Relaxed structures: Imma BaPbO3(121) on R-3m KHoS2(10-14)

2 cells of BaPbO3(121) on 3 of KHoS2(10-14), with [10-1] along [20-2-1]; the film is strained by +0.5% and −0.9% in the plane and +0.3% along its normal. The learned potential PET-MAD placed the film on the substrate, for up to three pairs of terminations. DFT then relaxed up to 6 Å on each side of the interface, with the rest of the substrate held and the rest of the film rigid, and the same atoms of each slab alone.

The interface (32 Ba, 21 Ho, 21 K, 96 O, 32 Pb and 42 S atoms), relaxed in r2SCAN+rVV10:
244
Lattice="0 8.6145 0 -11.9987 0 0 0 0 57.6" pbc="T T F"
K -11.993 6.004 7
K -7.993 6.004 7
K -3.994 6.004 7
S -9.996 8.479 6.996
S -5.997 8.479 6.996
S -1.997 8.479 6.996
Ho -7.999 1.606 7.384
Ho -3.999 1.606 7.384
Ho 0 1.606 7.384
S -9.997 3.525 7.35
S -5.998 3.525 7.35
S -1.998 3.525 7.35
S -7.998 1.724 10.031
S -3.999 1.724 10.031
S 0.001 1.724 10.031
Ho -9.999 3.644 10.101
Ho -6 3.644 10.101
Ho -2 3.644 10.101
K -9.997 7.886 10.103
K -5.997 7.886 10.103
K -1.998 7.886 10.103
S -7.999 5.494 10.279
S -4 5.494 10.279
S 0 5.494 10.279
S -9.999 3.63 12.88
S -5.999 3.63 12.88
S -2 3.63 12.88
K -7.999 1.187 13.064
K -4 1.187 13.064
K 0 1.187 13.064
Ho -7.999 5.494 13.064
Ho -4 5.494 13.064
Ho 0 5.494 13.064
S -9.999 7.358 13.248
S -5.999 7.358 13.248
S -2 7.358 13.248
S -7.999 5.487 15.804
S -4 5.487 15.804
S 0 5.487 15.804
K -9.999 3.044 15.988
K -5.999 3.044 15.988
K -2 3.044 15.988
Ho -9.999 7.351 15.988
Ho -5.999 7.351 15.988
Ho -2 7.351 15.988
S -7.999 0.601 16.172
S -4 0.601 16.172
S 0 0.601 16.172
S -9.999 7.344 18.728
S -5.999 7.344 18.728
S -2 7.344 18.728
Ho -7.999 0.593 18.912
Ho -4 0.593 18.912
Ho 0 0.593 18.912
K -7.999 4.901 18.912
K -4 4.901 18.912
K 0 4.901 18.912
S -9.999 2.458 19.095
S -5.999 2.458 19.095
S -2 2.458 19.095
S 0.001 0.58 21.631
S -7.984 0.584 21.671
S -4.019 0.587 21.676
K -2.007 6.778 21.7
Ho -9.99 2.451 21.845
Ho -1.995 2.439 21.854
Ho -6.018 2.47 21.87
K -6.004 6.729 21.943
K -9.991 6.758 21.866
S -8.018 4.308 22.043
S -3.974 4.314 22.048
S -0.013 4.315 21.985
S -10.022 2.37 24.577
S -1.947 2.416 24.592
S -6.038 2.474 24.646
K -11.994 0.007 24.683
Ho -11.905 4.313 24.75
S -2.007 6.29 24.689
Ho -4 4.235 24.811
K -7.86 8.579 24.839
K -4.158 0.003 24.866
Ho -8.111 4.303 24.897
S -10.004 6.247 24.972
S -6.01 5.957 25.21
O -2.016 7.332 25.946
O -3.185 4.309 26.833
O -0.073 4.297 26.887
O -8.56 4.129 27.034
O -6.302 8.609 27.099
Pb -10.423 4.091 28.132
Ba -1.685 2.369 28.164
Ba -7.447 6.357 28.195
Pb -10.599 8.545 28.164
Ba -7.509 2.01 28.272
Pb -4.624 4.272 28.299
Ba -1.711 6.214 28.271
Pb -4.684 8.56 28.34
O -4.494 2.128 28.419
O -10.473 2.04 28.563
O -4.675 6.398 28.573
O -2.751 8.55 29.182
O -6.367 4.165 29.447
O -8.843 8.281 29.426
O -0.152 4.403 29.618
O -9.275 4.746 29.811
O -3.193 4.334 29.885
O -11.915 8.329 29.878
O -5.802 0.035 30.144
O -7.901 2.137 30.993
O -1.686 2.088 30.96
Pb -7.646 4.265 31.244
Pb -1.618 8.576 31.201
Ba -10.662 2.045 31.27
Ba -4.561 2.111 31.3
Pb -1.573 4.259 31.261
Ba -10.663 6.393 31.336
Ba -4.596 6.384 31.345
Pb -7.623 8.566 31.251
O -7.388 6.399 31.417
O -1.591 6.44 31.403
O -9.342 8.579 32.533
O -3.342 8.579 32.533
O -11.925 3.993 32.551
O -5.925 3.993 32.551
O -6.324 0.257 32.957
O -0.324 0.257 32.957
O -8.911 4.28 32.978
O -2.912 4.28 32.978
O -10.846 6.443 34.053
O -4.847 6.443 34.053
Ba -7.648 2.159 34.288
Ba -1.649 2.159 34.288
Pb -10.638 4.292 34.27
Pb -4.638 4.292 34.27
Ba -7.631 6.425 34.253
Ba -1.631 6.425 34.253
Pb -10.641 8.599 34.271
Pb -4.641 8.599 34.271
O -10.431 2.141 34.488
O -4.432 2.141 34.488
O -6.369 4.3 35.562
O -0.369 4.3 35.562
O -8.951 8.33 35.581
O -2.952 8.33 35.581
O -11.937 0.002 36.007
O -5.938 0.002 36.007
O -9.35 4.594 35.987
O -3.35 4.594 35.987
O -7.873 2.165 37.083
O -1.874 2.165 37.083
Pb -7.665 0.014 37.3
Pb -1.665 0.014 37.3
Ba -10.657 2.146 37.282
Ba -4.657 2.146 37.282
Pb -7.667 4.321 37.3
Pb -1.668 4.321 37.3
Ba -10.674 6.495 37.318
Ba -4.675 6.495 37.318
O -7.458 6.477 37.518
O -1.458 6.477 37.518
O -9.395 0.022 38.592
O -3.395 0.022 38.592
O -11.978 4.051 38.61
O -5.978 4.051 38.61
O -6.376 0.315 39.016
O -0.377 0.315 39.016
O -8.964 4.338 39.037
O -2.965 4.338 39.037
O -10.899 6.501 40.112
O -4.9 6.501 40.112
Pb -10.694 0.043 40.33
Pb -4.694 0.043 40.33
Ba -7.701 2.217 40.347
Ba -1.702 2.217 40.347
Pb -10.691 4.35 40.329
Pb -4.691 4.35 40.329
Ba -7.684 6.482 40.312
Ba -1.684 6.482 40.312
O -10.484 2.199 40.547
O -4.485 2.199 40.547
O -6.421 4.358 41.621
O -0.422 4.358 41.621
O -9.004 8.387 41.639
O -3.005 8.387 41.639
O -9.403 4.651 42.045
O -3.403 4.651 42.045
O -11.99 0.059 42.066
O -5.991 0.059 42.066
O -7.926 2.222 43.141
O -1.927 2.222 43.141
Ba -10.71 2.204 43.341
Ba -4.71 2.204 43.341
Pb -7.718 0.071 43.358
Pb -1.718 0.071 43.358
Pb -7.72 4.379 43.359
Pb -1.721 4.379 43.359
Ba -10.727 6.553 43.377
Ba -4.728 6.553 43.377
O -7.511 6.535 43.576
O -1.511 6.535 43.576
O -9.448 0.08 44.65
O -3.448 0.08 44.65
O -6.031 4.109 44.669
O -0.032 4.109 44.669
O -6.429 0.373 45.075
O -0.43 0.373 45.075
O -9.017 4.396 45.096
O -3.018 4.396 45.096
Ba -7.735 6.548 46.344
Ba -1.736 6.548 46.344
O -10.918 6.565 46.272
O -4.919 6.565 46.272
Pb -10.761 0.117 46.402
Pb -4.762 0.117 46.402
Ba -7.756 2.27 46.381
Ba -1.757 2.27 46.381
Pb -10.727 4.405 46.4
Pb -4.728 4.405 46.4
O -10.545 2.267 46.655
O -4.546 2.267 46.655
O -6.52 4.398 47.516
O -0.521 4.398 47.516
O -8.989 8.537 47.521
O -2.99 8.537 47.521
O -6.035 0.188 48.303
O -0.035 0.188 48.303
O -9.454 4.627 48.313
O -3.455 4.627 48.313
O -7.918 2.299 49.219
O -1.919 2.299 49.219
Pb -7.916 0.124 49.356
Pb -1.917 0.124 49.356
Pb -7.59 4.447 49.364
Pb -1.591 4.447 49.364
O -7.532 6.622 49.402
O -1.532 6.622 49.402
Ba -10.721 2.303 49.453
Ba -4.722 2.303 49.453
Ba -10.785 6.623 49.518
Ba -4.786 6.623 49.518
O -9.591 0.121 50.525
O -3.591 0.121 50.525
O -11.92 4.371 50.53
O -5.92 4.371 50.53

The strained slab of Imma BaPbO3(121) alone (32 Ba, 96 O and 32 Pb atoms), relaxed in r2SCAN+rVV10:
160
Lattice="0 8.6145 0 -11.9987 0 0 0 0 38.4" pbc="T T F"
O -8.769 4.229 7.5
O -2.77 4.23 7.5
O -6.458 8.577 7.505
O -0.459 8.578 7.505
Ba -7.583 6.356 8.53
Ba -1.584 6.356 8.53
Ba -7.639 2.058 8.574
Ba -1.64 2.059 8.574
Pb -10.44 4.233 8.655
Pb -4.441 4.234 8.655
O -10.782 6.361 8.662
O -4.784 6.361 8.663
Pb -10.782 8.528 8.652
Pb -4.783 8.528 8.652
O -10.474 2.058 8.798
O -4.474 2.058 8.798
O -6.317 4.181 9.737
O -0.318 4.182 9.737
O -8.916 8.383 9.742
O -2.916 8.383 9.742
O -9.361 4.409 10.496
O -3.362 4.409 10.496
O -11.846 8.565 10.509
O -5.846 8.566 10.509
O -7.802 2.092 11.401
O -1.802 2.091 11.4
Ba -10.599 2.084 11.627
Ba -4.599 2.084 11.627
Pb -7.595 4.239 11.615
Pb -1.595 4.239 11.615
Pb -7.634 8.565 11.616
Pb -1.634 8.565 11.616
Ba -10.62 6.421 11.659
Ba -4.621 6.421 11.659
O -7.446 6.403 11.758
O -1.447 6.403 11.758
O -11.926 3.988 12.939
O -5.926 3.988 12.939
O -9.343 8.574 12.921
O -3.343 8.574 12.921
O -6.325 0.252 13.345
O -0.325 0.252 13.345
O -8.912 4.275 13.366
O -2.913 4.275 13.366
O -10.847 6.438 14.441
O -4.848 6.438 14.441
Ba -7.632 6.42 14.641
Ba -1.632 6.42 14.641
Ba -7.649 2.154 14.676
Ba -1.65 2.154 14.676
Pb -10.639 4.287 14.658
Pb -4.64 4.287 14.658
Pb -10.642 8.594 14.659
Pb -4.642 8.594 14.659
O -10.432 2.136 14.876
O -4.433 2.136 14.876
O -6.37 4.295 15.95
O -0.37 4.295 15.95
O -8.953 8.325 15.969
O -2.953 8.325 15.969
O -9.351 4.589 16.375
O -3.351 4.589 16.375
O -11.938 8.611 16.395
O -5.939 8.611 16.395
O -7.874 2.16 17.471
O -1.875 2.16 17.471
Pb -7.666 0.009 17.688
Pb -1.667 0.009 17.688
Ba -10.658 2.141 17.67
Ba -4.659 2.141 17.67
Pb -7.669 4.316 17.688
Pb -1.669 4.316 17.688
Ba -10.675 6.49 17.706
Ba -4.676 6.49 17.706
O -7.459 6.472 17.906
O -1.46 6.472 17.906
O -9.396 0.017 18.979
O -3.396 0.017 18.979
O -11.979 4.046 18.998
O -5.979 4.046 18.998
O -6.378 0.31 19.404
O -0.378 0.31 19.404
O -8.965 4.333 19.425
O -2.966 4.333 19.425
O -10.9 6.496 20.5
O -4.901 6.496 20.5
Pb -10.695 0.037 20.718
Pb -4.695 0.037 20.718
Ba -7.702 2.212 20.735
Ba -1.703 2.212 20.735
Pb -10.692 4.345 20.717
Pb -4.693 4.345 20.717
Ba -7.685 6.477 20.7
Ba -1.685 6.477 20.7
O -10.485 2.194 20.935
O -4.486 2.194 20.935
O -6.423 4.353 22.009
O -0.423 4.353 22.009
O -9.005 8.382 22.027
O -3.006 8.382 22.027
O -9.404 4.646 22.433
O -3.404 4.646 22.433
O -11.991 0.054 22.454
O -5.992 0.054 22.454
O -7.927 2.217 23.529
O -1.928 2.217 23.529
Pb -7.719 0.066 23.746
Pb -1.719 0.066 23.746
Ba -10.711 2.199 23.729
Ba -4.712 2.199 23.729
Pb -7.721 4.374 23.747
Pb -1.722 4.374 23.747
Ba -10.729 6.548 23.765
Ba -4.729 6.548 23.765
O -7.512 6.53 23.964
O -1.513 6.53 23.964
O -9.449 0.075 25.038
O -3.449 0.075 25.038
O -6.032 4.104 25.057
O -0.033 4.104 25.057
O -6.431 0.368 25.463
O -0.431 0.368 25.463
O -9.018 4.391 25.483
O -3.019 4.391 25.483
Ba -7.736 6.543 26.732
Ba -1.737 6.543 26.732
O -10.919 6.56 26.66
O -4.92 6.56 26.66
Pb -10.762 0.112 26.79
Pb -4.763 0.112 26.79
Ba -7.758 2.265 26.769
Ba -1.758 2.265 26.769
Pb -10.728 4.401 26.788
Pb -4.729 4.401 26.788
O -10.546 2.262 27.043
O -4.547 2.262 27.043
O -6.521 4.393 27.904
O -0.522 4.393 27.904
O -8.99 8.532 27.909
O -2.991 8.532 27.909
O -6.036 0.183 28.691
O -0.036 0.183 28.691
O -9.455 4.622 28.701
O -3.456 4.622 28.701
O -7.919 2.294 29.607
O -1.92 2.294 29.607
Pb -7.917 0.119 29.744
Pb -1.918 0.119 29.744
Ba -10.722 2.298 29.841
Ba -4.723 2.298 29.841
Pb -7.591 4.442 29.752
Pb -1.592 4.442 29.752
O -7.533 6.617 29.789
O -1.533 6.617 29.789
Ba -10.787 6.619 29.905
Ba -4.787 6.619 29.905
O -9.592 0.116 30.913
O -3.593 0.116 30.913
O -11.921 4.366 30.918
O -5.922 4.366 30.918
